Relaxed point defects in LaCuCdAs2 (P3m1)

Each is one defect in a periodic cell, named by the atoms that it adds and removes. Nearby atoms may have rearranged, and its site needn't be the most stable one. Unless it was free, the lattice is the bulk crystal's, which may come from another functional.

One interstitial Cd atom (As20Cd11Cu10La10, charge +2), loosely relaxed in r2SCAN:
51
Lattice="6.4366 3.7162 7.2997 -4.2911 7.4323 7.2997 -4.2911 -7.4323 7.2997" pbc="T T T"
Cd 1.914 1.13 4.39
Cd -2.233 1.174 4.36
As -2.216 -1.291 5.437
As 4.171 2.417 5.366
As -0.116 2.46 5.433
La -2.218 -3.729 7.217
La -0.075 0.01 7.204
La 2.056 3.702 7.249
La 6.335 3.66 7.2
La -2.212 3.68 7.259
As -4.302 -2.524 9.025
As -0.016 -2.408 9.031
As -2.192 1.213 9.042
As 2.102 1.206 9.014
As -4.345 4.923 9.023
As -0.038 4.936 9.036
As 4.246 4.911 9.013
Cu -4.371 -4.989 9.408
Cu 4.229 2.444 9.384
Cu -0.05 2.456 9.43
Cu -2.208 6.14 9.426
Cu -2.211 -1.227 9.467
Cu 2.12 -1.246 9.483
Cu -4.323 2.474 9.452
Cu 2.116 6.145 9.469
Cd -4.388 -2.515 11.666
Cd -0.123 -2.412 11.727
Cd -2.225 1.194 11.677
Cd 2.076 1.218 11.657
Cd -6.417 1.255 11.74
Cd -4.387 4.908 11.666
Cd -0.089 4.897 11.673
Cd 2.129 8.539 11.746
As -6.517 -1.259 12.733
As 2.092 -1.28 12.713
As -0.069 2.42 12.727
As -2.231 6.134 12.727
As 2.065 6.111 12.746
As -2.259 -1.266 12.759
As -4.33 2.451 12.799
La -2.153 3.715 14.434
La -4.355 -0.07 14.538
La -0.028 -0.067 14.502
La 2.113 3.658 14.521
La -0.071 7.376 14.534
As -6.583 1.146 16.3
As -2.076 1.202 16.34
As -0.017 4.917 16.346
Cu 0.048 2.434 16.746
Cd -4.406 2.424 17.13
Cu -1.955 3.719 17.586

As in place of one La atom (As21Cd10Cu10La9, charge -2), loosely relaxed in r2SCAN:
50
Lattice="6.4366 3.7162 7.2997 -4.2911 7.4323 7.2997 -4.2911 -7.4323 7.2997" pbc="T T T"
Cd 2.132 1.233 4.458
Cd -2.056 1.167 4.718
As 4.343 2.47 5.47
As -2.109 -1.317 5.643
As 0.055 2.503 5.622
La -2.156 -3.822 7.3
La -4.263 -0.056 7.339
La 0.06 -0.022 7.335
La -2.154 3.743 7.322
La 2.259 3.783 7.252
As 0.062 -2.506 9.05
As -4.254 -2.568 9.105
As -2.076 1.205 9.117
As 2.247 1.293 9.075
As -4.232 4.926 9.144
As 0.027 4.954 9.108
Cu 4.456 2.559 9.169
Cu -4.275 -5.104 9.251
Cu -2.172 6.204 9.29
Cu -2.113 -1.291 9.446
Cu 0.063 2.488 9.37
As 4.228 5.001 9.433
Cu 2.108 6.231 9.371
Cu 2.219 -1.222 9.522
Cu -4.24 2.461 9.472
Cd -0.064 -2.477 11.67
Cd 2.184 1.304 11.719
Cd -4.45 -2.466 11.763
Cd -6.442 1.159 11.788
Cd -2.149 1.249 11.757
Cd -4.269 4.934 11.756
Cd -0.001 4.931 11.754
Cd 2.204 8.659 11.762
As 2.156 -1.204 12.634
As -2.201 -1.247 12.743
As 0.014 2.446 12.837
As -4.283 2.457 12.844
As 2.155 6.163 12.833
As -6.496 -1.237 12.915
As -2.113 6.178 12.878
La 0.032 -0.16 14.546
As 1.109 -3.101 14.568
La -4.331 -0.014 14.577
La -2.106 3.704 14.611
La 0.082 7.433 14.626
As -6.393 1.191 16.446
As -2.097 1.222 16.386
As 0.068 4.914 16.422
Cu 0.044 2.421 16.714
Cu -4.265 2.449 16.767

As in place of one La atom (As21Cd10Cu10La9, charge -4), loosely relaxed in r2SCAN:
50
Lattice="6.4366 3.7162 7.2997 -4.2911 7.4323 7.2997 -4.2911 -7.4323 7.2997" pbc="T T T"
Cd 1.717 1.017 4.33
Cd -2.192 1.241 4.611
As -0.048 2.492 5.636
As -2.118 -1.228 5.672
As 5.151 3.401 6.855
La 2.26 3.721 7.202
La -2.109 -3.771 7.361
La -4.268 -0.011 7.368
La 0.047 0.023 7.372
La -2.143 3.784 7.377
As -4.209 -2.485 9.132
As 0.095 -2.447 9.111
As 2.234 1.297 9.106
Cu 4.443 2.586 9.071
As -2.079 1.248 9.166
As 0.083 4.965 9.171
As -4.2 4.939 9.259
As 4.331 5.037 9.342
Cu -4.243 -4.97 9.376
Cu 2.245 -1.18 9.428
Cu -4.234 2.515 9.425
Cu 0.07 2.504 9.401
Cu -2.125 6.222 9.37
Cu 2.209 6.214 9.384
Cu -2.07 -1.245 9.494
Cd 2.266 8.596 11.71
Cd -4.377 -2.481 11.783
Cd 0.088 -2.453 11.79
Cd -6.447 1.192 11.793
Cd -2.123 1.27 11.811
Cd 2.219 1.303 11.752
Cd -4.324 4.906 11.844
Cd -0.009 4.972 11.807
As -0.19 9.645 12.177
As 2.237 -1.128 12.723
As -2.139 -1.24 12.757
As -6.447 -1.246 12.857
As -4.275 2.437 12.917
As 0.035 2.482 12.876
As -2.153 6.152 12.934
As 2.125 6.203 12.957
La 0.084 7.705 14.517
La 0.108 -0.173 14.585
La -4.293 0.004 14.643
La -2.095 3.7 14.672
As -6.44 1.202 16.346
As -2.036 1.217 16.343
As 0.084 5.004 16.424
Cu 0.077 2.477 16.715
Cu -4.272 2.47 16.944

As in place of one La atom (As21Cd10Cu10La9, charge -1, atomic moments summing to 0.6 μB), loosely relaxed in r2SCAN:
50
Lattice="6.4366 3.7162 7.2997 -4.2911 7.4323 7.2997 -4.2911 -7.4323 7.2997" pbc="T T T"
Cd 2.151 1.229 4.457
Cd -2.07 1.166 4.655
As 4.353 2.514 5.519
As -2.123 -1.307 5.603
As 0.045 2.487 5.579
La -2.15 -3.798 7.307
La -4.267 -0.042 7.338
La 0.053 -0.025 7.322
La -2.144 3.745 7.302
La 2.209 3.741 7.252
As -4.256 -2.555 9.108
As 0.057 -2.501 9.053
As -2.076 1.211 9.109
As 2.233 1.265 9.096
As -4.227 4.938 9.118
As 0.026 4.956 9.095
Cu 4.432 2.518 9.242
Cu -4.264 -5.078 9.317
As 4.219 5.001 9.319
Cu -2.157 6.197 9.297
Cu -2.111 -1.283 9.448
Cu 0.062 2.493 9.376
Cu 2.082 6.246 9.365
Cu 2.213 -1.236 9.484
Cu -4.241 2.463 9.47
Cd -0.062 -2.468 11.671
Cd -2.154 1.238 11.75
Cd 2.163 1.252 11.739
Cd -4.268 4.948 11.736
Cd -0.014 4.938 11.738
Cd -4.418 -2.46 11.763
Cd -6.464 1.165 11.783
Cd 2.193 8.685 11.765
As -2.175 -1.25 12.775
As 2.122 -1.267 12.754
As -4.295 2.465 12.818
As 0.011 2.454 12.821
As 2.158 6.163 12.794
As -6.479 -1.24 12.893
As -2.115 6.183 12.871
La 0.022 -0.069 14.556
La -4.335 -0.018 14.561
La -2.109 3.712 14.597
La 0.073 7.424 14.617
As 1.328 -3.228 14.698
As -6.402 1.188 16.445
As -2.111 1.235 16.392
As 0.06 4.927 16.421
Cu 0.038 2.439 16.741
Cu -4.271 2.461 16.767

As in place of one La atom (As21Cd10Cu10La9, charge -3, atomic moments summing to 0.6 μB), loosely relaxed in r2SCAN:
50
Lattice="6.4366 3.7162 7.2997 -4.2911 7.4323 7.2997 -4.2911 -7.4323 7.2997" pbc="T T T"
Cd 1.949 1.126 4.387
Cd -2.111 1.184 4.679
As 4.234 2.371 5.135
As 0.011 2.498 5.607
As -2.111 -1.281 5.651
La 2.241 3.75 7.228
As 5.201 3.911 7.174
La -2.133 -3.796 7.334
La -4.266 -0.033 7.343
La 0.055 0.001 7.341
La -2.138 3.76 7.339
As -4.225 -2.517 9.107
As 0.086 -2.485 9.064
As -2.07 1.227 9.133
As 2.239 1.295 9.073
Cu 4.451 2.562 9.127
As 0.048 4.958 9.136
As -4.21 4.915 9.202
Cu -2.144 6.204 9.34
Cu -4.252 -5.015 9.361
Cu 2.245 -1.193 9.437
Cu 0.067 2.498 9.393
As 4.284 5.054 9.408
Cu 2.14 6.231 9.373
Cu -2.077 -1.265 9.471
Cu -4.23 2.475 9.455
Cd -0.001 -2.413 11.703
Cd 2.203 1.286 11.72
Cd 2.246 8.626 11.728
Cd -4.434 -2.468 11.759
Cd -6.451 1.178 11.775
Cd -2.135 1.265 11.779
Cd -4.288 4.925 11.801
Cd 0 4.935 11.778
As -2.194 -1.237 12.737
As 2.199 -1.164 12.669
As -6.48 -1.233 12.891
As -4.281 2.45 12.874
As 0.031 2.452 12.855
As -2.121 6.162 12.903
As 2.145 6.179 12.884
La 0.083 -0.223 14.554
La -4.31 0.008 14.618
La -2.099 3.685 14.641
La 0.085 7.567 14.575
As -6.435 1.188 16.378
As -2.06 1.215 16.358
As 0.082 4.963 16.405
Cu 0.066 2.444 16.698
Cu -4.294 2.429 17.014

As in place of one Cu atom (As21Cd10Cu9La10, charge +2), loosely relaxed in r2SCAN:
50
Lattice="6.4366 3.7162 7.2997 -4.2911 7.4323 7.2997 -4.2911 -7.4323 7.2997" pbc="T T T"
Cd -2.216 1.195 4.497
Cd 2.192 1.193 4.527
As -2.155 -1.265 5.494
As 4.297 2.475 5.532
As -0.004 2.472 5.554
La -2.118 -3.727 7.234
La 0.008 -0.006 7.31
La -2.152 3.702 7.309
La 2.116 3.683 7.277
As 0.034 -2.485 9.096
As -4.268 -2.411 9.107
As -2.128 1.217 9.094
As 2.192 1.251 9.11
As 4.259 4.949 9.089
As -4.25 4.97 9.091
As 0.031 4.959 9.088
Cu -2.097 -1.235 9.491
Cu 2.178 -1.232 9.471
Cu -4.272 2.48 9.468
Cu 0.019 2.463 9.456
Cu 4.333 2.48 9.512
Cu -2.108 6.193 9.5
Cu 2.138 6.212 9.492
As -4.302 -4.915 9.751
Cd 0.002 -2.503 11.736
Cd -6.467 1.241 11.736
Cd -2.167 1.242 11.724
Cd 2.113 1.222 11.744
Cd -4.303 4.939 11.73
Cd -0.035 4.942 11.729
Cd 2.113 8.667 11.73
Cd -4.313 -2.423 11.811
As -6.47 -1.245 12.798
As -2.133 -1.247 12.785
As 2.13 -1.246 12.82
As -4.306 2.468 12.785
As -0.018 2.473 12.788
As -2.16 6.165 12.804
As 2.114 6.195 12.773
La -4.263 0 14.525
La -0.01 0.023 14.518
La 2.148 3.757 14.529
La -2.14 3.707 14.58
La 0.01 7.427 14.611
As -6.329 1.212 16.436
As -2.125 1.228 16.392
As 0.038 4.94 16.401
Cu -4.245 2.497 16.779
Cu -0.011 2.493 16.8
La -2.133 3.71 21.855

As in place of one Cu atom (As21Cd10Cu9La10, charge +1, atomic moments summing to 0.6 μB), loosely relaxed in r2SCAN:
50
Lattice="6.4366 3.7162 7.2997 -4.2911 7.4323 7.2997 -4.2911 -7.4323 7.2997" pbc="T T T"
Cd -2.169 1.216 4.505
Cd 2.136 1.222 4.52
As -2.159 -1.268 5.518
As 4.297 2.468 5.539
As -0.02 2.464 5.616
La -4.276 -7.373 7.283
La -2.189 -3.765 7.276
La 0.014 -0.008 7.311
La -2.154 3.709 7.315
La 2.116 3.683 7.271
As 0.024 -2.493 9.088
As -4.259 -2.292 9.141
As -2.122 1.243 9.104
As 2.19 1.24 9.109
As 0.029 4.944 9.093
As 4.192 4.898 9.124
As -4.255 4.98 9.098
As -4.306 -4.895 9.504
Cu -2.074 -1.189 9.486
Cu 2.166 -1.235 9.487
Cu -4.28 2.492 9.464
Cu 0.03 2.456 9.462
Cu 4.312 2.457 9.519
Cu -2.094 6.164 9.488
Cu 2.121 6.207 9.478
Cd -0.018 -2.521 11.725
Cd -6.442 1.217 11.731
Cd -2.178 1.237 11.737
Cd 2.116 1.243 11.741
Cd -4.31 4.942 11.738
Cd -0.035 4.943 11.736
Cd 2.118 8.677 11.732
Cd -4.317 -2.485 11.817
As 2.134 -1.253 12.733
As -6.469 -1.245 12.821
As -2.125 -1.249 12.794
As -4.314 2.476 12.807
As -0.023 2.465 12.799
As -2.162 6.17 12.811
As 2.118 6.204 12.772
La -4.255 -0.016 14.528
La 0.06 -0.01 14.542
La 2.14 3.768 14.53
La -2.135 3.713 14.585
La 0.007 7.427 14.607
As -2.099 1.224 16.391
As 0.027 4.953 16.396
As -6.252 1.158 16.456
Cu -4.217 2.481 16.761
Cu -0.013 2.513 16.783

As in place of one Cd atom (As21Cd9Cu10La10, charge +1), loosely relaxed in r2SCAN:
50
Lattice="6.4366 3.7162 7.2997 -4.2911 7.4323 7.2997 -4.2911 -7.4323 7.2997" pbc="T T T"
Cd -2.167 1.197 4.425
As 2.16 1.229 4.478
As 0.076 2.414 5.437
As -2.157 -1.244 5.522
As 4.202 2.412 5.502
La -2.153 -3.714 7.291
La -4.286 -0.003 7.313
La -2.126 3.724 7.34
La -0.006 -0.009 7.353
La 2.152 3.744 7.358
As -4.272 -2.475 9.096
As 0.014 -2.473 9.103
As -2.116 1.244 9.116
As 2.174 1.253 9.124
As -4.251 4.964 9.094
As 0.027 4.982 9.114
As 4.324 4.97 9.087
Cu -4.283 -4.94 9.453
Cu -2.146 -1.227 9.484
Cu 2.16 -1.229 9.498
Cu -4.265 2.483 9.492
Cu 0.015 2.5 9.5
Cu 4.316 2.497 9.469
Cu -2.135 6.206 9.47
Cu 2.168 6.223 9.462
Cd -4.301 -2.475 11.73
Cd -0.064 -2.495 11.74
Cd -4.333 4.964 11.735
Cd 2.119 8.64 11.73
Cd -6.454 1.222 11.76
Cd -2.168 1.225 11.762
Cd 2.114 1.235 11.766
Cd 0.028 4.972 11.753
As -6.458 -1.275 12.796
As -2.172 -1.255 12.825
As 2.108 -1.268 12.778
As -4.296 2.496 12.796
As -0.028 2.497 12.803
As 2.168 6.196 12.821
As -2.148 6.291 12.756
La -8.559 0.008 14.58
La -4.301 -0.002 14.594
La 0.005 0.001 14.587
La -2.135 3.736 14.622
La 0.019 7.404 14.679
As -6.44 1.233 16.353
As -2.127 1.257 16.387
As 0.029 4.948 16.419
Cu -4.288 2.493 16.721
Cu 0.013 2.485 16.763

La in place of one As atom (As19Cd10Cu10La11, charge +2), loosely relaxed in r2SCAN:
50
Lattice="6.4366 3.7162 7.2997 -4.2911 7.4323 7.2997 -4.2911 -7.4323 7.2997" pbc="T T T"
La 0.068 0.628 3.983
As 4.228 2.481 5.529
As -2.004 -1.033 5.555
La -2.166 3.791 7.322
La 2.159 3.821 7.303
La -2.168 -3.566 7.357
La -4.288 0.104 7.422
La -0.014 0.021 7.82
As 4.378 5.117 9.113
As -4.265 5.16 9.148
As 0.015 -2.444 9.248
As -4.297 -2.296 9.156
As -2.175 1.398 9.219
As 2.217 1.416 9.21
As 0.008 5.076 9.177
Cu -4.308 -4.658 9.314
Cu -2.118 6.315 9.309
Cu 4.325 2.64 9.393
Cu -4.298 2.647 9.542
Cu 0.012 2.641 9.523
Cu 2.121 6.34 9.47
Cu 2.207 -1.147 9.735
Cu -2.215 -1.169 9.846
Cd 2.954 4.344 11.24
Cd -0.65 7.835 11.163
Cd -6.381 1.2 11.779
Cd -2.214 1.205 11.841
Cd -4.324 4.744 11.759
Cd 2.272 8.726 11.821
Cd -4.319 -3.297 11.864
Cd -0.045 -2.449 11.869
Cd 2.135 1.342 11.855
Cd -0.194 4.971 11.858
As -6.277 -1.292 12.748
As -2.275 -1.306 12.728
As 2.187 -1.166 12.73
As -0.066 2.535 12.837
As -4.312 2.479 12.935
As 2.081 6.244 12.874
As -2.362 6.361 12.901
La -4.28 0.061 14.612
La -0.004 0.114 14.556
La -2.131 3.82 14.736
La -0.037 7.522 14.669
As -6.476 1.395 16.436
As -2.086 1.345 16.458
As 0.033 5.101 16.455
Cu -4.248 2.541 16.853
Cu 0.042 2.622 16.89
La -2.091 3.768 21.732

La in place of one As atom (As19Cd10Cu10La11, charge +4), loosely relaxed in r2SCAN:
50
Lattice="6.4366 3.7162 7.2997 -4.2911 7.4323 7.2997 -4.2911 -7.4323 7.2997" pbc="T T T"
La -1.612 3.488 3.964
Cd 1.428 1.632 4.556
As 4.139 2.432 5.542
As -2.104 -1.289 5.574
La -2.026 -3.843 7.28
La 2.23 3.683 7.334
La -4.188 7.348 7.326
La 0.098 -0.08 7.37
La -4.159 -0.009 7.385
La -2.161 3.727 7.819
As -4.154 -2.607 9.104
As 0.128 -2.555 9.076
As 2.256 1.185 9.125
As 4.451 4.942 9.099
As -1.996 1.125 9.198
As -4.27 4.934 9.2
As 0.178 4.897 9.194
Cu -4.018 -5.1 9.397
Cu 2.241 -1.31 9.544
Cu 2.266 6.17 9.485
Cu -1.978 -1.341 9.554
Cu 0.161 2.395 9.573
Cu 4.361 2.405 9.553
Cu -4.226 2.246 9.983
Cu -2.091 6.238 9.989
Cd -4.211 -0.855 11.177
Cd 3.145 4.161 11.296
Cd -0.062 -2.572 11.719
Cd 1.867 8.761 11.742
Cd 2.204 1.084 11.78
Cd -6.517 1.202 11.764
Cd -1.944 1.287 11.845
Cd -4.256 4.938 11.831
Cd -0.016 5.049 11.828
As -4.242 2.384 12.709
As -2.148 6.322 12.708
As -6.377 -1.413 12.828
As -2.15 -1.275 12.811
As 2.132 -1.349 12.815
As 0.154 2.532 12.814
As 2.355 6.239 12.843
La 0.067 -0.014 14.474
La -2.062 3.707 14.554
La 0.051 7.392 14.639
La -4.226 -0.062 14.702
As -1.968 1.186 16.447
As 0.095 4.882 16.415
As -6.266 1.15 16.464
Cu 0.113 2.441 16.697
Cu -4.187 2.438 16.869

La in place of one As atom (As19Cd10Cu10La11, charge +6), relaxed in r2SCAN:
50
Lattice="6.4366 3.7162 7.2997 -4.2911 7.4323 7.2997 -4.2911 -7.4323 7.2997" pbc="T T T"
La -1.789 3.58 3.785
As -2.074 -1.213 5.569
As 4.173 2.515 5.656
La -2.02 -3.744 7.224
La -4.219 7.324 7.306
La -4.167 0.02 7.379
La 0.08 -0.132 7.522
La 2.211 3.741 7.464
La -2.203 3.693 7.771
As -4.187 -2.559 9.065
As 0.115 -2.566 9.141
As 4.403 4.931 9.083
Cu -4.142 -5.012 9.18
As -2.027 1.126 9.232
As 2.234 1.217 9.168
As -4.268 4.949 9.233
As 0.083 4.952 9.215
Cu 2.195 6.169 9.477
Cu -1.998 -1.358 9.599
Cu 2.245 -1.309 9.638
Cu 0.115 2.43 9.606
Cu 4.366 2.415 9.604
Cu -2.1 6.208 9.657
Cu -4.233 2.259 9.983
Cd -4.245 -0.857 11.173
Cd 3.099 4.187 11.306
Cd -1.657 8.359 11.588
Cd -0.067 -2.502 11.757
Cd 2.224 1.113 11.823
Cd -6.514 1.205 11.8
Cd -4.274 4.941 11.838
Cd 1.878 8.846 11.789
Cd -1.979 1.295 11.859
Cd -0.02 5.013 11.857
As -4.254 2.4 12.722
As -6.381 -1.431 12.834
As -2.19 -1.293 12.816
As 0.144 2.523 12.818
As 2.317 6.273 12.822
As 2.144 -1.332 12.865
As -2.149 6.179 12.904
La 0.02 0.009 14.422
La -4.249 -0.053 14.618
La -2.065 3.672 14.595
La 0.047 7.389 14.727
As -6.356 1.224 16.375
As -2.008 1.166 16.499
As 0.081 4.89 16.459
Cu 0.076 2.475 16.682
Cu -4.202 2.437 16.79

La in place of one As atom (As19Cd10Cu10La11, charge -2), relaxed in r2SCAN:
50
Lattice="6.4366 3.7162 7.2997 -4.2911 7.4323 7.2997 -4.2911 -7.4323 7.2997" pbc="T T T"
La -1.378 1.422 4.456
Cd 1.843 1.574 4.745
As 4.339 2.491 5.533
As -2.02 -1.26 5.686
La 2.172 3.77 7.22
La -4.191 0.033 7.34
La -2.045 -3.682 7.405
La 0.108 -0.021 7.426
La -2.127 3.837 7.381
As 4.433 5.062 8.99
As -2.032 1.292 9.136
As 2.256 1.256 9.148
As -4.19 -2.392 9.205
As 0.117 -2.427 9.222
Cu 0.094 2.55 9.223
As -4.224 5.028 9.2
As 0.069 5.035 9.181
Cu -4.11 -4.805 9.29
Cu -4.189 2.527 9.401
Cu 4.339 2.551 9.412
Cu 2.268 -1.221 9.537
Cu 2.263 6.298 9.513
Cu -2.084 -1.179 9.567
Cu -2.106 6.306 9.604
Cd 2.283 3.805 10.811
Cd 0.02 -2.458 11.843
Cd -2.134 1.242 11.771
Cd -6.353 1.264 11.782
Cd -4.228 4.924 11.828
Cd 2.229 8.777 11.799
Cd 2.306 1.095 11.862
Cd -0.082 5.142 11.88
Cd -4.287 -2.972 11.973
As -6.327 -1.166 12.817
As -2.138 -1.214 12.821
As 0.089 2.522 12.772
As 2.305 6.234 12.781
As -2.152 6.305 12.821
As 2.209 -1.269 12.867
As -4.229 2.49 12.903
La -8.459 0.02 14.636
La 0.063 0.082 14.58
La -2.063 3.79 14.645
La 0.104 7.467 14.584
La -4.241 0.063 14.668
As -2.032 1.314 16.44
As 0.124 5.015 16.437
As -6.32 1.294 16.565
Cu -4.189 2.538 16.812
Cu 0.108 2.55 16.775

La in place of one As atom (As19Cd10Cu10La11, charge -4), relaxed in r2SCAN:
50
Lattice="6.4366 3.7162 7.2997 -4.2911 7.4323 7.2997 -4.2911 -7.4323 7.2997" pbc="T T T"
La 1.455 1.441 4.439
Cd -1.814 1.548 4.82
As -2.296 -1.21 5.49
As 4.07 2.587 5.52
La -2.236 -3.608 7.315
La -2.205 3.766 7.257
La 6.313 3.752 7.29
La -0.101 -0.023 7.387
La 2.154 3.835 7.449
As -4.31 5.006 9.134
As -0.056 -2.426 9.206
As -4.339 -2.339 9.194
As -2.215 1.306 9.151
As 2.08 1.273 9.174
Cu -0.075 2.482 9.232
As -0.076 4.933 9.22
Cu -4.431 -4.773 9.312
Cu 2.094 -1.188 9.345
Cu -4.341 2.554 9.278
As 4.286 5.003 9.33
Cu 4.253 2.519 9.376
Cu -2.228 6.296 9.403
Cu -2.228 -1.143 9.451
Cu 2.119 6.226 9.679
Cd -0.144 7.496 10.905
Cd -0.154 -2.332 11.84
Cd 2.048 1.205 11.79
Cd -6.509 1.281 11.793
Cd -2.29 1.261 11.786
Cd -4.469 4.96 11.775
Cd -0.216 4.734 11.913
Cd -4.258 -2.974 12.007
Cd 2.185 8.914 11.996
As 2.039 6.218 12.61
As -6.323 -1.193 12.812
As 2.05 -1.231 12.855
As -2.259 -1.141 12.911
As -0.106 2.367 12.925
As -4.393 2.519 12.879
As -2.341 6.159 12.938
La 2.112 3.786 14.555
La -0.065 7.497 14.564
La -0.11 0.032 14.736
La -4.336 0.062 14.703
La -2.227 3.74 14.693
As -6.586 1.374 16.264
As -0.029 5.044 16.439
As -2.151 1.315 16.585
Cu -4.401 2.532 16.774
Cu -0.004 2.61 16.796

La in place of one As atom (As19Cd10Cu10La11, charge +3, atomic moments summing to 0.4 μB), loosely relaxed in r2SCAN:
50
Lattice="6.4366 3.7162 7.2997 -4.2911 7.4323 7.2997 -4.2911 -7.4323 7.2997" pbc="T T T"
La 0.065 0.652 4.003
As -2.014 -1.023 5.546
As 4.271 2.48 5.549
La -2.17 -3.568 7.344
La -2.157 3.775 7.334
La 2.144 3.804 7.272
La -4.287 0.102 7.455
La -0.011 0.017 7.813
As -4.304 -2.309 9.15
As 4.352 5.102 9.081
As -4.251 5.155 9.135
As 0.015 -2.461 9.217
As -2.151 1.404 9.215
As 2.214 1.415 9.211
As 0.019 5.076 9.161
Cu -4.323 -4.661 9.329
Cu 4.328 2.648 9.417
Cu -2.107 6.327 9.361
Cu 2.125 6.332 9.455
Cu -4.284 2.633 9.571
Cu 0.028 2.645 9.554
Cu 2.201 -1.163 9.763
Cu -2.206 -1.171 9.87
Cd -0.7 7.909 11.202
Cd 3.015 4.417 11.285
Cd -4.312 4.758 11.749
Cd -4.344 -3.262 11.841
Cd -0.046 -2.461 11.841
Cd -6.39 1.202 11.79
Cd -2.193 1.224 11.836
Cd 2.143 1.329 11.849
Cd -0.204 4.959 11.833
Cd 2.277 8.704 11.788
As -2.27 -1.303 12.703
As 2.171 -1.175 12.739
As -6.308 -1.293 12.77
As -0.037 2.541 12.837
As -4.306 2.488 12.914
As 2.029 6.246 12.878
As -2.326 6.367 12.891
La -0.007 0.12 14.545
La -4.271 0.055 14.571
La -2.122 3.807 14.718
La -0.049 7.513 14.721
As -2.11 1.329 16.433
As -6.479 1.385 16.414
As 0.03 5.078 16.472
Cu -4.262 2.531 16.805
Cu 0.019 2.589 16.928
La -2.089 3.779 21.737

La in place of one Cu atom (As20Cd10Cu9La11, charge +2), loosely relaxed in r2SCAN:
50
Lattice="6.4366 3.7162 7.2997 -4.2911 7.4323 7.2997 -4.2911 -7.4323 7.2997" pbc="T T T"
Cd -2.422 1.101 4.439
Cd 2.345 1.082 4.499
As -2.167 -1.268 5.517
As -0.054 2.452 5.481
As 4.304 2.482 5.529
La -2.044 -3.681 7.209
La 0.004 -0.031 7.336
La -2.189 3.72 7.328
La 2.088 3.669 7.273
As 4.111 4.853 9.038
As 0.047 -2.485 9.122
As -4.24 -2.25 9.09
As 2.161 1.23 9.12
As -2.113 1.259 9.087
As 0.007 4.936 9.067
As -4.268 4.962 9.112
Cu -2.05 -1.189 9.44
Cu 2.166 -1.235 9.426
Cu 4.308 2.427 9.45
Cu -2.115 6.141 9.439
Cu -4.274 2.496 9.519
Cu 0.009 2.483 9.49
Cu 2.089 6.22 9.46
La -4.292 -4.961 9.982
Cd 0.04 -2.493 11.747
Cd -2.141 1.247 11.713
Cd -4.306 4.947 11.736
Cd -0.045 4.952 11.705
Cd 2.127 8.678 11.715
Cd -4.306 -2.229 11.769
Cd -6.472 1.247 11.752
Cd 2.128 1.189 11.752
As -6.471 -1.229 12.824
As -2.095 -1.248 12.78
As -4.286 2.459 12.765
As 0.009 2.487 12.76
As -2.163 6.139 12.844
As 2.077 6.23 12.784
As 2.15 -1.251 12.926
La -4.214 -0.03 14.546
La -0.059 0.063 14.489
La 2.146 11.065 14.522
La -2.125 3.697 14.59
La 2.138 3.801 14.568
La -0.002 7.429 14.634
As -6.208 1.137 16.409
As -2.09 1.237 16.395
As 0.016 4.978 16.423
Cu -4.187 2.507 16.734
Cu -0.005 2.537 16.719

La in place of one Cd atom (As20Cd9Cu10La11, charge +1), loosely relaxed in r2SCAN:
50
Lattice="6.4366 3.7162 7.2997 -4.2911 7.4323 7.2997 -4.2911 -7.4323 7.2997" pbc="T T T"
La 2.062 1.214 4.198
Cd -2.166 1.3 4.472
As -2.135 -1.178 5.491
As 4.257 2.439 5.6
As -0.039 2.486 5.692
La -2.127 -3.647 7.176
La -4.278 0.014 7.329
La -2.198 3.714 7.345
La -0.024 -0.019 7.486
La 2.152 3.751 7.455
As -4.263 -2.484 9.08
As 0.015 -2.523 9.12
As -2.133 1.252 9.144
As 0.016 4.999 9.138
As 4.348 4.991 9.126
Cu -4.278 -4.919 9.2
As 2.183 1.252 9.174
As -4.253 5.012 9.151
Cu -2.111 6.224 9.221
Cu -2.146 -1.243 9.516
Cu 0.01 2.512 9.538
Cu 2.164 6.226 9.519
Cu 2.16 -1.259 9.599
Cu -4.255 2.499 9.573
Cu 4.336 2.526 9.555
Cd -4.331 -2.555 11.723
Cd -0.024 -2.548 11.75
Cd 2.089 8.635 11.743
Cd -6.457 1.218 11.775
Cd -2.131 1.222 11.767
Cd 2.135 1.269 11.796
Cd -4.269 5 11.784
Cd -0.043 4.976 11.781
As -2.153 -1.297 12.748
As -4.283 2.49 12.741
As -6.46 -1.282 12.767
As 2.108 -1.245 12.758
As -0.007 2.49 12.814
As 2.108 6.193 12.84
As -2.151 6.174 12.983
La -4.23 -0.029 14.457
La -0.026 0.007 14.555
La -2.115 3.679 14.635
La 0.037 7.411 14.776
As -6.386 1.258 16.014
As -2.133 1.216 16.404
As 0.036 4.934 16.443
Cu -4.27 2.46 16.582
Cu 0.013 2.465 16.784
La -2.163 3.701 21.817

Cu in place of one As atom (As19Cd10Cu11La10, charge +2), loosely relaxed in r2SCAN:
50
Lattice="6.4366 3.7162 7.2997 -4.2911 7.4323 7.2997 -4.2911 -7.4323 7.2997" pbc="T T T"
Cd -2.295 1.177 4.406
Cd 2.263 1.151 4.41
Cu -0.002 2.49 4.869
As -2.134 -1.227 5.495
As 4.256 2.486 5.518
La -2.132 -3.716 7.272
La -4.278 0.018 7.31
La 2.19 3.752 7.337
La 0.002 -0.077 7.366
La -2.19 3.736 7.386
As -4.275 -2.489 9.107
As 0.013 -2.486 9.087
As -2.112 1.241 9.1
As 2.168 1.251 9.082
As -4.28 4.974 9.088
As 0.027 4.964 9.095
As 4.324 4.971 9.113
Cu 0.02 2.49 9.403
Cu -2.144 -1.232 9.495
Cu 2.163 -1.236 9.505
Cu -4.283 2.482 9.499
Cu 4.293 2.489 9.495
Cu -2.137 6.211 9.498
Cu 2.159 6.208 9.492
Cu -4.278 -4.933 9.703
Cd -0.018 -2.479 11.726
Cd -4.321 -2.336 11.702
Cd -6.451 1.214 11.742
Cd 2.125 1.251 11.739
Cd -4.31 4.925 11.737
Cd -0.029 4.945 11.747
Cd 2.128 8.67 11.744
Cd -2.155 1.226 11.752
As -6.444 -1.267 12.844
As -2.162 -1.275 12.807
As 2.137 -1.245 12.778
As -4.299 2.459 12.786
As -0.007 2.474 12.804
As -2.185 6.183 12.803
As 2.14 6.2 12.82
La -4.276 -0.006 14.608
La -0.006 0.019 14.575
La -2.128 3.711 14.6
La -0.013 7.424 14.62
As -2.12 1.241 16.409
As -6.45 1.26 16.406
As 0.023 4.956 16.403
Cu -4.277 2.466 16.755
Cu 0.012 2.493 16.768
La -2.153 3.707 21.866
